Relaxed structures: P63/mmc PtSn(10-10) on Fm-3m CaO(100)

3 cells of PtSn(10-10) on 6 of CaO(100), with [1-21-3] along [011]; the film is strained by +4.6% and −2.7% in the plane and −0.2% along its normal. The learned potential PET-MAD placed the film on the substrate, for up to three pairs of terminations. DFT then relaxed up to 6 Å on each side of the interface, with the rest of the substrate held and the rest of the film rigid, and the same atoms of each slab alone.

The strained slab of P63/mmc PtSn(10-10) alone (24 Pt and 24 Sn atoms), relaxed in r2SCAN+rVV10:
48
Lattice="6.7783 0 0 0 10.1675 0 0 0 25.92" pbc="T T F"
Sn 0.001 1.692 6.611
Sn 2.26 5.081 6.611
Sn 4.52 8.47 6.611
Pt 4.533 0.858 7.748
Pt 2.248 2.526 7.748
Pt 0.014 4.247 7.748
Pt 4.507 5.915 7.748
Pt 2.273 7.637 7.748
Pt 6.767 9.304 7.748
Sn 4.52 3.387 8.804
Sn 0.001 6.776 8.804
Sn 2.26 10.165 8.804
Sn 1.131 3.387 10.037
Sn 3.39 6.776 10.037
Sn 5.65 10.165 10.037
Pt 1.138 0.832 11.183
Pt 5.643 2.553 11.183
Pt 3.397 4.221 11.183
Pt 1.125 5.942 11.183
Pt 5.657 7.61 11.183
Pt 3.384 9.331 11.183
Sn 3.39 1.693 12.382
Sn 5.65 5.082 12.382
Sn 1.131 8.471 12.382
Sn 0.001 1.692 13.539
Sn 2.26 5.081 13.539
Sn 4.52 8.47 13.539
Pt 4.518 0.839 14.723
Pt 2.263 2.541 14.724
Pt 6.777 4.228 14.723
Pt 4.522 5.93 14.724
Pt 2.258 7.617 14.723
Pt 0.003 9.319 14.724
Sn 4.519 3.387 15.917
Sn 0 6.776 15.917
Sn 2.26 10.165 15.917
Sn 1.13 3.385 17.071
Sn 3.389 6.774 17.071
Sn 5.649 10.163 17.071
Pt 1.116 0.859 18.216
Pt 5.66 2.517 18.212
Pt 3.376 4.248 18.216
Pt 1.141 5.906 18.212
Pt 5.635 7.637 18.216
Pt 3.401 9.296 18.212
Sn 3.389 1.69 19.288
Sn 5.649 5.079 19.288
Sn 1.13 8.468 19.288
